Relaxed point defects in Ti7Sn3O20 (Cmmm)

Each is one defect in a periodic cell, named by the atoms that it adds and removes. Nearby atoms may have rearranged, and its site needn't be the most stable one. Unless it was free, the lattice is the bulk crystal's, which may come from another functional.

N in place of one O atom (NO79Sn12Ti28, atomic moments summing to 0.7 μB), loosely relaxed in r2SCAN:
120
Lattice="6.5727 -6.5723 0 -6.5727 -6.5723 0 0 0 -15.1533" pbc="T T T"
Ti -3.286 -9.852 -15.15
O -1.279 -9.853 -15.151
O -1.279 -3.277 -15.152
Ti 3.287 -9.85 -15.149
Ti -6.564 -6.567 -15.149
O 4.573 -6.565 -15.148
O 0.003 -11.827 -13.704
Ti 0 -9.855 -13.683
O -3.284 -8.54 -13.715
O 3.289 -8.542 -13.705
O 0.017 -7.882 -13.72
Ti -3.292 -6.565 -13.687
Ti 3.309 -6.564 -13.689
O 0.016 -5.249 -13.722
O -3.284 -4.591 -13.715
O 3.289 -4.588 -13.705
Ti 0 -3.278 -13.682
O 0.003 -1.303 -13.704
O -4.503 -6.565 -12.167
O -2.012 -6.564 -12.205
O 1.239 -9.862 -12.144
Sn -3.288 -9.84 -12.117
O -1.24 -9.84 -12.147
Sn -6.551 -6.564 -12.106
Sn 0.023 -6.564 -12.135
O 2.056 -6.564 -12.15
O 4.533 -6.565 -12.145
Sn -3.288 -3.29 -12.117
O -1.24 -3.29 -12.147
O 1.239 -3.268 -12.144
Ti -3.202 -6.57 -10.666
Ti -0.002 -9.846 -10.639
O 3.285 -8.537 -10.555
O 0.005 -7.888 -10.563
Ti 3.278 -6.57 -10.649
O 0.005 -5.244 -10.561
O 3.286 -4.592 -10.555
Ti -0.002 -3.285 -10.638
O -0.02 -11.813 -10.544
O -3.287 -8.513 -10.538
O -3.287 -4.616 -10.537
O -0.02 -1.318 -10.544
O 1.317 -9.854 -9.157
O -1.318 -9.849 -9.154
N -4.621 -6.565 -9.198
O -1.935 -6.566 -9.154
O 1.961 -6.566 -9.165
O -1.318 -3.282 -9.155
O 1.317 -3.277 -9.157
Ti 3.288 -9.844 -9.08
Ti 0.002 -6.567 -9.085
O 4.548 -6.566 -9.15
Ti 6.489 -6.564 -9.084
Ti 3.289 -3.3 -9.08
O -0.009 -11.903 -7.575
Sn 0.001 -9.853 -7.575
O -3.285 -8.623 -7.573
O 3.277 -8.617 -7.575
O 0.011 -7.803 -7.574
Sn -3.289 -6.568 -7.575
Sn 3.25 -6.568 -7.566
O 0.01 -5.331 -7.573
O -3.284 -4.511 -7.575
O 3.277 -4.518 -7.577
Sn 0.001 -3.28 -7.575
O -0.009 -1.23 -7.577
Ti -0.001 -13.139 -6.06
Ti 3.286 -9.857 -6.057
Ti -3.287 -9.844 -6.058
Ti -0.005 -6.567 -6.062
O -1.316 -9.852 -5.995
O 1.317 -9.858 -5.992
O -4.611 -6.567 -5.973
O -1.976 -6.567 -6.002
O 1.959 -6.567 -5.98
O 4.591 -6.567 -5.997
O -1.316 -3.281 -5.995
O 1.317 -3.276 -5.992
O -0.011 -11.821 -4.6
O -3.281 -8.536 -4.599
O 3.288 -8.534 -4.599
O -0.009 -7.889 -4.599
O -0.009 -5.246 -4.601
O -3.281 -4.6 -4.597
O 3.288 -4.601 -4.596
O -0.011 -1.313 -4.597
Ti -0.003 -9.853 -4.516
Ti -3.291 -6.564 -4.517
Ti 3.299 -6.564 -4.514
Ti -0.004 -3.28 -4.516
Sn -0.001 -13.137 -3.023
Sn -3.286 -9.855 -3.025
O -1.237 -9.852 -3.004
O 1.238 -9.854 -3.008
Sn 3.286 -9.848 -3.026
O -4.526 -6.565 -3.011
O -2.047 -6.566 -3.004
Sn 0.002 -6.565 -3.03
O 2.049 -6.565 -3.001
O 4.524 -6.566 -3.006
O -1.237 -3.279 -3.004
O 1.238 -3.277 -3.008
Ti 0.003 -9.853 -1.473
Ti -3.277 -6.565 -1.477
Ti 3.275 -6.565 -1.472
Ti 0.002 -3.281 -1.473
O 0.001 -11.824 -1.438
O -3.287 -8.54 -1.441
O 3.288 -8.538 -1.439
O 0.008 -7.88 -1.445
O 0.008 -5.251 -1.445
O -3.286 -4.591 -1.442
O 3.288 -4.594 -1.439
O 0.001 -1.307 -1.438
O 1.283 -9.854 0.001
O -4.567 -6.565 -0.006
O -1.996 -6.565 -0.018
Ti -0.003 -6.567 -0.001
O 2.013 -6.565 -0.001
O 1.283 -3.276 0.001

N in place of one O atom (NO79Sn12Ti28, charge +2, atomic moments summing to 0.7 μB), loosely relaxed in r2SCAN:
120
Lattice="6.5727 -6.5723 0 -6.5727 -6.5723 0 0 0 -15.1533" pbc="T T T"
O -1.268 -9.913 -15.113
O 4.487 -6.518 -15.138
Ti -3.241 -3.31 -15.144
N -5.101 -6.099 -14.483
O 0.472 -11.988 -13.845
Ti 0.039 -9.705 -13.701
O -3.321 -8.484 -13.734
O 3.28 -8.517 -13.719
O -0.037 -7.853 -13.692
O -0.04 -5.277 -13.715
O -3.219 -4.553 -13.689
O 3.235 -4.572 -13.721
Ti 0.013 -3.359 -13.665
O -0.075 -1.345 -13.705
Ti -3.23 -6.553 -13.563
Ti 3.182 -6.577 -13.649
O -1.218 -9.942 -12.22
O 1.247 -9.84 -12.168
O 4.544 -6.52 -12.191
O 1.238 -3.275 -12.161
Sn -3.277 -9.83 -12.136
Sn 3.295 -9.814 -12.104
O -4.52 -6.621 -12.055
O 2.04 -6.567 -12.142
O -2.041 -6.537 -12.107
Sn 0.008 -6.535 -12.091
O -1.228 -3.285 -12.142
Sn 0.007 -0.102 -12.083
O 0.009 -11.853 -10.583
Ti 0.003 -9.877 -10.641
O -3.246 -8.541 -10.553
O -0.017 -7.903 -10.577
Ti -3.29 -6.552 -10.587
Ti 3.353 -6.534 -10.618
O -3.288 -4.593 -10.552
O 3.289 -4.594 -10.574
Ti -0.002 -3.309 -10.618
O 3.312 -8.508 -10.545
O 0.012 -5.242 -10.538
O -0.016 -1.344 -10.502
O -1.301 -9.879 -9.173
O 1.313 -9.866 -9.181
O -1.946 -6.572 -9.159
O 1.974 -6.571 -9.179
O 4.6 -6.545 -9.154
O -1.315 -3.302 -9.153
O 1.33 -3.287 -9.159
Ti -3.283 -9.849 -9.095
Ti -6.554 -6.556 -9.077
O -4.598 -6.57 -9.142
Ti 0.029 -6.61 -9.086
Ti -3.278 -3.283 -9.087
O 0.002 -11.913 -7.576
Sn 0.006 -9.861 -7.583
O -3.271 -8.622 -7.582
O 3.286 -8.617 -7.578
O 0.014 -7.812 -7.581
Sn -3.241 -6.571 -7.594
Sn 3.259 -6.569 -7.581
O 0.014 -5.347 -7.583
O -3.284 -4.519 -7.578
O 3.292 -4.522 -7.575
Sn 0.009 -3.294 -7.582
O -0.006 -1.24 -7.582
Ti 3.272 -9.851 -6.064
Ti 6.534 -6.596 -6.086
Ti 0.04 -6.548 -6.074
Ti 3.287 -3.295 -6.071
O -1.309 -9.862 -5.996
O 1.324 -9.862 -6.003
O -4.598 -6.575 -6.03
O -1.963 -6.566 -5.992
O 1.974 -6.565 -5.988
O 4.603 -6.577 -6.009
O -1.306 -3.291 -5.994
O 1.321 -3.292 -5.996
O 0.013 -11.825 -4.63
O -3.293 -8.528 -4.602
O 3.293 -8.53 -4.599
O 0.016 -7.914 -4.624
Ti -3.343 -6.565 -4.636
O 0.009 -5.265 -4.6
O -3.293 -4.604 -4.599
O 3.303 -4.606 -4.6
O 0.014 -1.319 -4.611
Ti -0.013 -9.858 -4.53
Ti 3.346 -6.562 -4.511
Ti -0.011 -3.297 -4.537
Sn -6.552 -6.55 -3.074
O -1.99 -6.576 -3.071
Sn 0.057 -6.623 -3.071
O -1.24 -9.868 -3
O 1.229 -9.871 -2.987
Sn 3.274 -9.857 -3.033
Sn -3.29 -9.838 -3.036
O -4.494 -6.555 -3.011
O 2.063 -6.571 -3.009
O 4.532 -6.571 -2.995
O -1.245 -3.305 -3.005
O 1.239 -3.322 -3.011
Ti -3.115 -6.579 -1.68
Ti 0.001 -9.97 -1.473
Ti 3.215 -6.598 -1.48
O -0.038 -5.299 -1.469
Ti 0.012 -3.368 -1.513
O 0.053 -1.353 -1.525
O -0.014 -11.887 -1.437
O -3.316 -8.489 -1.431
O 3.291 -8.537 -1.443
O -0.063 -7.888 -1.436
O -3.309 -4.628 -1.429
O 3.275 -4.575 -1.443
Ti 6.319 -6.82 -0.101
Ti -0.085 -6.594 -0.056
O 1.29 -9.833 -0.015
O -2.115 -6.554 -0.003
O 1.943 -6.571 -0.014
O -1.276 -3.271 -0.036
O 1.268 -3.298 -0.009
Ti 3.27 -3.322 -0.003

N in place of one O atom (NO159Sn24Ti56, charge -1), loosely relaxed in r2SCAN:
240
Lattice="0 -13.1446 0 -13.1454 0 0 0 0 -15.1533" pbc="T T T"
O -6.56 -11.827 -13.722
O -0.001 -11.828 -13.715
O -9.86 -11.164 -13.717
O -3.288 -11.166 -13.715
Ti -13.141 -9.858 -13.68
Ti -6.568 -9.86 -13.682
O -9.858 -8.542 -13.716
O -3.287 -8.543 -13.715
O -13.141 -7.882 -13.712
O -6.569 -7.883 -13.715
Ti -9.858 -6.572 -13.681
Ti -3.285 -6.572 -13.682
O -13.142 -5.262 -13.712
O -6.57 -5.262 -13.715
O -9.858 -4.602 -13.716
O -3.287 -4.601 -13.715
Ti -13.141 -3.287 -13.68
Ti -6.568 -3.285 -13.682
O -9.86 -1.98 -13.717
O -3.288 -1.978 -13.715
O -6.559 -1.318 -13.722
O -0.001 -1.317 -13.715
Ti -3.3 0 -13.668
Ti -9.82 0 -13.635
O -5.334 -9.85 -12.15
O -7.805 -9.85 -12.154
O -1.238 -9.844 -12.155
O -7.804 -3.295 -12.154
O -5.333 -3.294 -12.15
O -1.238 -3.301 -12.155
O -11.095 0 -12.154
O -8.6 0 -12.195
O -4.525 0 -12.152
O -2.05 0 -12.157
O -11.906 -9.855 -12.149
Sn -3.287 -9.855 -12.126
Sn -9.854 -9.85 -12.127
Sn -13.142 -6.572 -12.12
O -11.095 -6.572 -12.149
O -8.619 -6.572 -12.15
Sn -6.57 -6.572 -12.125
O -4.522 -6.572 -12.148
O -2.047 -6.572 -12.149
O -11.906 -3.29 -12.149
Sn -9.854 -3.295 -12.127
Sn -3.286 -3.29 -12.126
Sn -6.567 0 -12.127
Sn 0 0 -12.128
O -6.567 -11.818 -10.56
O -0.035 -11.813 -10.574
O -9.836 -11.155 -10.561
O -3.286 -11.166 -10.558
Ti -6.573 -9.865 -10.634
Ti -0.005 -9.876 -10.636
O -9.859 -8.534 -10.551
O -3.286 -8.536 -10.553
O -6.571 -7.89 -10.554
O 0 -7.891 -10.55
Ti -9.858 -6.572 -10.633
Ti -3.284 -6.572 -10.633
O -6.571 -5.255 -10.554
O 0 -5.253 -10.55
O -9.859 -4.611 -10.551
O -3.285 -4.608 -10.553
Ti -6.572 -3.28 -10.634
Ti -0.004 -3.267 -10.635
O -9.836 -1.99 -10.561
O -3.286 -1.979 -10.557
O -6.567 -1.326 -10.56
O -0.035 -1.331 -10.574
Ti -9.92 0 -10.565
Ti -3.245 0 -10.604
O -11.829 -9.87 -9.158
O -7.884 -9.853 -9.158
O -5.255 -9.855 -9.16
O -1.319 -9.852 -9.155
O -11.175 -6.572 -9.161
O -8.539 -6.572 -9.16
O -4.602 -6.572 -9.161
O -1.97 -6.572 -9.159
O -11.83 -3.274 -9.158
O -7.884 -3.292 -9.158
O -5.255 -3.289 -9.16
O -1.319 -3.292 -9.155
N -11.186 0 -9.172
O -8.503 0 -9.152
O -4.612 0 -9.164
O -2.003 0 -9.168
Ti -9.859 -9.875 -9.092
Ti -3.286 -9.864 -9.089
Ti -13.143 -6.571 -9.092
Ti -6.572 -6.572 -9.09
Ti -9.858 -3.27 -9.092
Ti -3.285 -3.28 -9.089
Ti -13.053 0.001 -9.079
Ti -6.582 0 -9.089
O -6.565 -11.904 -7.571
O -0.028 -11.903 -7.552
O -9.835 -11.082 -7.565
O -3.29 -11.093 -7.574
Sn -6.57 -9.857 -7.576
Sn -0.001 -9.859 -7.574
O -9.861 -8.614 -7.579
O -3.288 -8.619 -7.577
O -13.143 -7.81 -7.577
O -6.57 -7.809 -7.577
Sn -9.859 -6.572 -7.578
Sn -3.287 -6.572 -7.578
O -13.143 -5.333 -7.577
O -6.57 -5.336 -7.577
O -9.861 -4.53 -7.579
O -3.288 -4.526 -7.577
Sn -6.57 -3.288 -7.576
Sn -0.001 -3.285 -7.574
O -9.836 -2.063 -7.565
O -3.29 -2.052 -7.574
O -6.564 -1.241 -7.571
O -0.028 -1.241 -7.553
Sn -9.87 0 -7.58
Sn -3.29 0 -7.579
Ti -3.286 -9.857 -6.07
Ti -9.858 -9.849 -6.073
Ti -13.143 -6.572 -6.07
Ti -6.572 -6.572 -6.069
Ti -9.858 -3.295 -6.073
Ti -3.286 -3.287 -6.07
Ti -6.576 0 -6.076
Ti -0.006 0 -6.075
O -11.828 -9.858 -5.992
O -5.255 -9.854 -5.992
O -7.886 -9.848 -5.991
O -1.319 -9.849 -5.99
O -11.175 -6.572 -5.992
O -8.54 -6.572 -5.994
O -4.602 -6.572 -5.994
O -1.97 -6.572 -5.995
O -11.828 -3.287 -5.992
O -7.886 -3.296 -5.991
O -5.255 -3.29 -5.992
O -1.319 -3.295 -5.99
O -11.184 0 -5.969
O -8.548 0 -6
O -4.607 0 -5.993
O -1.984 0 -5.983
O -6.577 -11.823 -4.602
O -0.012 -11.819 -4.593
O -9.854 -11.173 -4.601
O -3.29 -11.173 -4.6
O -9.857 -8.535 -4.598
O -3.288 -8.537 -4.6
O -13.144 -7.889 -4.602
O -6.57 -7.889 -4.601
O -6.57 -5.255 -4.601
O 0.001 -5.255 -4.602
O -9.857 -4.61 -4.598
O -3.288 -4.608 -4.6
O -9.855 -1.971 -4.601
O -3.291 -1.971 -4.599
O -6.577 -1.321 -4.602
O -0.012 -1.326 -4.593
Ti -6.572 -9.86 -4.52
Ti 0 -9.863 -4.519
Ti -9.858 -6.572 -4.519
Ti -3.285 -6.572 -4.52
Ti -6.572 -3.285 -4.52
Ti 0 -3.281 -4.518
Ti -9.863 0 -4.516
Ti -3.292 0 -4.522
O -11.908 -9.857 -3.006
Sn -9.858 -9.857 -3.033
O -7.808 -9.855 -3.007
O -5.335 -9.856 -3.007
Sn -3.287 -9.857 -3.032
O -1.238 -9.851 -3.005
Sn -13.143 -6.572 -3.032
O -11.095 -6.572 -3.006
O -8.619 -6.572 -3.006
Sn -6.57 -6.572 -3.031
O -4.522 -6.572 -3.006
O -2.047 -6.572 -3.007
O -11.908 -3.288 -3.006
Sn -9.858 -3.288 -3.033
O -7.808 -3.289 -3.007
O -5.335 -3.289 -3.007
Sn -3.287 -3.288 -3.032
O -1.238 -3.293 -3.005
O -11.099 0 -3.004
O -8.626 0 -3.002
Sn -6.577 0 -3.034
O -4.527 0 -3.003
O -2.053 0 -3.006
Sn -0.004 0 -3.033
Ti -6.572 -9.859 -1.472
Ti -0.001 -9.859 -1.471
Ti -9.857 -6.572 -1.473
Ti -3.284 -6.572 -1.472
Ti -6.572 -3.285 -1.472
Ti -0.001 -3.286 -1.471
Ti -9.872 0 -1.45
Ti -3.281 0 -1.464
O -6.571 -11.829 -1.446
O -0.005 -11.83 -1.445
O -9.86 -11.167 -1.445
O -3.285 -11.168 -1.444
O -9.858 -8.545 -1.444
O -3.285 -8.544 -1.444
O -6.571 -7.884 -1.444
O 0.001 -7.883 -1.443
O -6.571 -5.261 -1.444
O 0.001 -5.261 -1.443
O -9.857 -4.6 -1.444
O -3.284 -4.6 -1.444
O -9.86 -1.977 -1.445
O -3.285 -1.977 -1.444
O -6.571 -1.316 -1.446
O -0.005 -1.315 -1.445
O -11.863 -9.855 -0.004
Ti -9.858 -9.866 -0.001
O -7.852 -9.857 -0.002
O -5.288 -9.854 -0.006
Ti -3.284 -9.861 -0.002
O -1.281 -9.855 -0.001
Ti -13.142 -6.572 0
O -11.139 -6.572 -0.002
O -8.575 -6.572 -0.002
Ti -6.572 -6.572 -0.001
O -4.566 -6.572 -0.002
O -2.003 -6.572 -0.001
O -11.863 -3.289 -0.004
Ti -9.858 -3.279 -0.001
O -7.852 -3.288 -0.002
O -5.288 -3.291 -0.006
Ti -3.284 -3.283 -0.002
O -1.281 -3.29 -0.001
Ti -13.132 0 0.001
O -11.145 0 -0.005
O -8.569 0 -0.01
Ti -6.577 0 -0.003
O -4.569 0 -0.006
O -2.007 0 0.001

Y in place of one Ti atom (O80Sn12Ti27Y, charge -1), loosely relaxed in r2SCAN:
120
Lattice="6.5727 -6.5723 0 -6.5727 -6.5723 0 0 0 -15.1533" pbc="T T T"
O 0.002 -5.242 -13.751
O -3.24 -4.606 -13.754
O -0.01 -11.87 -13.729
Ti -0.022 -9.918 -13.7
O -3.306 -8.536 -13.738
O 3.333 -8.533 -13.748
O -0.012 -7.85 -13.717
Ti -3.35 -6.531 -13.693
Ti 3.22 -6.538 -13.69
O 3.264 -4.607 -13.745
Ti -0.031 -3.317 -13.708
O -0.001 -1.332 -13.745
O 1.331 -9.861 -12.417
O -1.294 -9.864 -12.345
O -4.524 -6.595 -12.163
O 2.049 -6.542 -12.162
Sn -3.24 -3.287 -12.157
O -1.22 -3.287 -12.161
O 1.245 -3.285 -12.16
O 4.519 -6.607 -12.149
O -2.053 -6.528 -12.147
Sn -0.002 -6.485 -12.142
Sn 3.275 -3.29 -12.148
Sn 0 -0.078 -12.144
O -0.012 -12 -10.552
Y 0.101 -9.852 -10.621
O 3.214 -8.552 -10.569
O -3.246 -8.544 -10.564
O -0.015 -7.707 -10.551
Ti -3.225 -6.592 -10.635
Ti 3.349 -6.592 -10.634
O -3.359 -4.588 -10.564
O 3.324 -4.598 -10.557
Ti 0.06 -3.281 -10.619
O 0.002 -1.37 -10.551
O 0.006 -5.195 -10.547
O 4.586 -6.595 -9.158
O -1.986 -6.544 -9.158
O -1.318 -3.284 -9.153
Ti -3.247 -9.882 -9.061
Ti -6.523 -6.585 -9.083
O -4.596 -6.586 -9.141
O 1.976 -6.558 -9.14
Ti 0.049 -6.55 -9.081
Ti -3.264 -3.312 -9.062
O 1.321 -3.282 -9.146
O -1.389 -9.857 -8.958
O 1.427 -9.855 -8.89
O -0.009 -11.926 -7.569
O -0.009 -7.786 -7.567
Sn -3.28 -6.573 -7.564
Sn 3.291 -6.574 -7.564
Sn -0.006 -3.283 -7.57
Sn -0.004 -9.856 -7.477
O -3.327 -8.616 -7.545
O 3.358 -8.614 -7.535
O -0.004 -5.314 -7.547
O -3.215 -4.531 -7.535
O 3.246 -4.53 -7.546
O -0.005 -1.251 -7.55
Ti -3.299 -9.84 -6.057
Ti -0.004 -6.563 -6.063
Ti 6.569 -6.575 -6.061
Ti -3.259 -3.267 -6.062
O -4.602 -6.558 -5.987
O -1.966 -6.587 -5.98
O 1.97 -6.586 -5.986
O 4.606 -6.557 -5.981
O -1.305 -3.284 -5.968
O 1.31 -3.285 -5.98
O -1.334 -9.856 -5.94
O 1.335 -9.856 -5.935
O 0.002 -11.825 -4.595
O -3.306 -8.534 -4.595
O 3.305 -8.532 -4.592
O 0.001 -7.889 -4.595
O 0.003 -5.248 -4.598
O -3.268 -4.613 -4.589
O 3.267 -4.611 -4.593
O 0.003 -1.32 -4.6
Ti 0.02 -9.854 -4.478
Ti -3.291 -6.558 -4.512
Ti 3.281 -6.563 -4.513
Ti 0.013 -3.284 -4.514
O -1.244 -9.86 -3.01
O 1.249 -9.859 -3.01
O -4.529 -6.564 -3.011
O -2.05 -6.58 -3.008
Sn -0.004 -6.563 -3.036
O 2.044 -6.578 -3.011
O 4.523 -6.561 -3.008
Sn -3.276 -3.283 -3.036
O -1.232 -3.287 -3.01
O 1.24 -3.286 -3.008
Sn 3.285 -3.284 -3.036
Sn -0.003 -0.009 -3.037
O 0.001 -11.837 -1.458
Ti -0.019 -9.895 -1.473
O -3.302 -8.541 -1.458
O 3.305 -8.541 -1.46
O 0.001 -7.883 -1.464
Ti -3.297 -6.533 -1.481
Ti 3.273 -6.531 -1.483
O 0.001 -5.258 -1.453
O -3.269 -4.6 -1.457
O 3.271 -4.601 -1.456
Ti -0.005 -3.334 -1.481
O 0 -1.315 -1.453
O -1.295 -9.854 -0.071
O 1.298 -9.853 -0.074
Ti -3.316 -9.799 -0.012
Ti 3.243 -9.801 -0.02
Ti -0.065 -6.663 -0.009
O -4.568 -6.56 -0.012
O -2.008 -6.591 -0.022
O 2.004 -6.59 -0.012
O 4.565 -6.561 -0.023
Ti 6.502 -6.608 -0.023
O -1.271 -3.283 -0.017
O 1.284 -3.282 -0.017

Y in place of one Ti atom (O80Sn12Ti27Y, charge +1), loosely relaxed in r2SCAN:
120
Lattice="6.5727 -6.5723 0 -6.5727 -6.5723 0 0 0 -15.1533" pbc="T T T"
O 4.561 -6.603 -15.105
O -2.059 -6.531 -15.138
O -1.253 -3.205 -15.123
Y 0.575 -9.662 -13.742
O -3.221 -8.553 -13.69
O 3.016 -8.616 -13.715
O -0.101 -7.677 -13.685
Ti -3.366 -6.576 -13.672
Ti 3.228 -6.574 -13.684
O 0.011 -5.156 -13.728
O -3.426 -4.556 -13.72
O 3.248 -4.619 -13.746
Ti 0.092 -3.293 -13.717
O 0.012 -1.134 -13.688
O -0.612 -11.406 -13.059
O -1.116 -10.268 -12.241
O -2.114 -6.462 -12.177
O -1.172 -3.225 -12.167
O 4.433 -6.74 -12.146
O -4.602 -6.534 -12.136
O 1.989 -6.54 -12.128
Sn -0.068 -6.44 -12.101
Sn 3.294 -3.351 -12.148
Sn -3.155 -3.306 -12.074
O 1.264 -3.247 -12.14
Sn 6.478 -6.582 -12.012
O 1.421 -9.902 -11.795
O -3.171 -8.571 -10.633
O -0.091 -7.907 -10.615
Ti -3.331 -6.582 -10.628
Ti 3.216 -6.612 -10.627
O 3.314 -4.634 -10.562
Ti 0.073 -3.27 -10.617
Ti 0.152 -9.879 -10.491
O 3.34 -8.553 -10.492
O -0.023 -5.217 -10.507
O -3.193 -4.632 -10.491
O -0.019 -1.334 -10.497
O -0.015 -11.841 -10.437
O -4.601 -6.612 -9.174
O -1.981 -6.62 -9.153
O 1.934 -6.619 -9.169
O 1.352 -3.269 -9.18
Ti -3.218 -9.872 -9.09
O -1.307 -9.855 -9.108
O 1.342 -9.849 -9.078
Ti -0.056 -6.641 -9.086
O 4.585 -6.575 -9.136
Ti -3.171 -3.3 -9.06
O -1.276 -3.277 -9.128
Ti 6.512 -6.576 -9.032
O 0.008 -11.917 -7.554
O -3.298 -8.636 -7.586
O 3.31 -8.629 -7.558
O -0.011 -7.816 -7.571
Sn -3.302 -6.585 -7.579
Sn 3.254 -6.581 -7.579
O -0.006 -5.35 -7.601
O -3.268 -4.539 -7.563
O 3.271 -4.53 -7.597
Sn 0.052 -3.304 -7.577
O 0.007 -1.256 -7.551
Sn -0.009 -9.868 -7.531
Ti 3.274 -9.866 -6.068
Ti 0.003 -6.543 -6.081
Ti 3.262 -3.292 -6.066
Ti -0.003 -0.02 -6.064
O -1.339 -9.858 -5.996
O 1.33 -9.855 -5.998
O -4.607 -6.582 -5.994
O -1.977 -6.581 -5.999
O 1.953 -6.571 -6
O 4.592 -6.572 -6.002
O -1.298 -3.299 -6.005
O 1.323 -3.304 -5.991
O -0.006 -11.812 -4.652
O -3.306 -8.54 -4.608
O 3.303 -8.536 -4.617
O -0.006 -7.891 -4.624
O -0.01 -5.258 -4.605
O -3.267 -4.613 -4.61
O 3.271 -4.612 -4.61
O -0.003 -1.326 -4.606
Ti -0.015 -9.83 -4.548
Ti -3.28 -6.575 -4.543
Ti 3.308 -6.569 -4.532
Ti -0.065 -3.286 -4.538
Sn -0.02 -13.101 -3.096
O -1.245 -9.868 -3.075
O 1.248 -9.874 -3.097
Sn -0.015 -6.587 -3.056
Sn -3.279 -3.279 -3.053
O -2.065 -6.603 -3.018
O 2.033 -6.581 -3
O -4.549 -6.543 -3.005
O 4.513 -6.543 -3.033
O -1.221 -3.292 -3.028
O 1.251 -3.303 -3.011
Sn 3.288 -3.289 -3.044
Ti 0.016 -9.922 -1.568
O -3.28 -8.532 -1.45
O 3.396 -8.516 -1.486
Ti -3.314 -6.56 -1.511
Ti 3.229 -6.572 -1.489
O -0.024 -5.248 -1.466
O -3.14 -4.62 -1.489
Ti 0.097 -3.374 -1.518
O -0.032 -1.347 -1.539
O -0.074 -11.877 -1.436
O -0.047 -7.863 -1.443
O 3.3 -4.595 -1.442
O 1.478 -9.92 -0.463
Ti -0.068 -0.213 -0.16
O -1.229 -9.839 -0.098
Ti -3.143 -3.294 -0.071
Ti -3.067 -9.839 -0.03
Ti -0.107 -6.588 -0.038
O 1.977 -6.59 -0.03
O -4.646 -6.526 -0.003
O 1.281 -3.209 -0.03

Mn in place of one Ti atom (MnO80Sn12Ti27, charge +3, atomic moments summing to 2.1 μB), loosely relaxed in r2SCAN:
120
Lattice="6.5727 -6.5723 0 -6.5727 -6.5723 0 0 0 -15.1533" pbc="T T T"
O -4.57 -6.58 -15.15
O -2.002 -6.567 -15.15
O 2.003 -6.567 -15.15
O -1.285 -9.859 -15.143
O 1.286 -9.859 -15.143
Ti 3.282 -9.858 -15.148
Ti 0 -6.575 -15.146
O 4.57 -6.58 -15.15
O -1.285 -3.286 -15.147
O 1.285 -3.286 -15.147
Ti 3.286 -3.286 -15.148
Ti 0 -0.023 -15.145
O 0 -11.825 -13.721
Ti -0.007 -9.865 -13.665
O -3.279 -8.546 -13.702
O 3.278 -8.545 -13.703
O 0 -7.892 -13.72
Ti -3.288 -6.574 -13.682
Ti 3.285 -6.571 -13.682
O 0.001 -5.261 -13.7
O -3.295 -4.6 -13.703
O 3.294 -4.6 -13.703
Ti -0.001 -3.295 -13.684
O 0.001 -1.311 -13.699
Sn 0.001 -13.112 -12.119
Sn -3.27 -9.859 -12.111
O -1.215 -9.859 -12.108
O 1.213 -9.859 -12.108
Sn 3.266 -9.859 -12.112
O -4.525 -6.563 -12.143
O -2.047 -6.583 -12.142
Sn 0.001 -6.603 -12.119
O 2.048 -6.583 -12.143
O 4.526 -6.562 -12.142
O -1.245 -3.287 -12.137
O 1.241 -3.287 -12.137
Ti -3.286 -6.573 -10.652
Ti 3.287 -6.573 -10.652
Ti -0.003 -3.284 -10.667
Mn -0.001 -9.857 -10.629
O 0.002 -11.764 -10.549
O -3.295 -8.534 -10.543
O 3.294 -8.534 -10.544
O 0.002 -7.953 -10.55
O 0.001 -5.274 -10.549
O -3.279 -4.611 -10.543
O 3.278 -4.611 -10.543
O 0.001 -1.298 -10.549
O -1.294 -9.858 -9.205
O 1.295 -9.858 -9.205
O -4.609 -6.57 -9.163
O -1.962 -6.576 -9.165
O 1.964 -6.575 -9.163
O 4.61 -6.569 -9.165
O -1.321 -3.286 -9.165
O 1.32 -3.286 -9.164
Ti 0.001 -6.562 -9.067
Ti -3.283 -3.287 -9.093
Ti 3.278 -3.287 -9.094
Ti 0.001 -0.006 -9.068
O 0.001 -11.905 -7.57
Sn 0.001 -9.858 -7.603
O -3.272 -8.622 -7.584
O 3.273 -8.622 -7.584
O 0.001 -7.811 -7.57
Sn -3.285 -6.573 -7.583
Sn 3.288 -6.573 -7.583
O 0 -5.338 -7.587
O -3.299 -4.523 -7.584
O 3.301 -4.523 -7.584
Sn -0.002 -3.286 -7.584
O 0 -1.234 -7.587
Ti 0 -13.133 -6.058
Ti -3.282 -9.859 -6.069
Ti 3.282 -9.859 -6.07
Ti 0 -6.587 -6.058
O -1.313 -9.858 -6.004
O 1.313 -9.858 -6.004
O -4.604 -6.577 -5.996
O -1.967 -6.57 -5.996
O 1.969 -6.568 -5.996
O 4.605 -6.576 -5.996
O -1.319 -3.286 -6.001
O 1.319 -3.286 -6.002
O 0.001 -11.825 -4.604
O -3.282 -8.539 -4.607
O 3.283 -8.539 -4.608
O 0.001 -7.892 -4.604
O 0.001 -5.251 -4.604
O -3.29 -4.606 -4.608
O 3.29 -4.606 -4.607
O 0.001 -1.321 -4.604
Ti 0 -9.86 -4.526
Ti -3.287 -6.573 -4.518
Ti 3.286 -6.573 -4.518
Ti 0.001 -3.287 -4.519
Sn -3.284 -9.859 -3.029
O -1.236 -9.859 -3.008
O 1.236 -9.859 -3.007
Sn 3.284 -9.859 -3.03
O -4.524 -6.574 -3.008
O -2.048 -6.571 -3.007
Sn 0 -6.571 -3.025
O 2.049 -6.571 -3.008
O 4.525 -6.574 -3.007
O -1.238 -3.287 -3.008
O 1.238 -3.287 -3.008
Sn 0 -0.001 -3.026
Ti 0.001 -9.867 -1.48
Ti -3.284 -6.572 -1.483
Ti 3.288 -6.572 -1.483
Ti -0.001 -3.293 -1.485
O 0 -11.83 -1.436
O -3.285 -8.544 -1.437
O 3.285 -8.544 -1.438
O 0 -7.886 -1.436
O 0.001 -5.254 -1.438
O -3.288 -4.601 -1.437
O 3.288 -4.602 -1.437
O 0 -1.318 -1.439
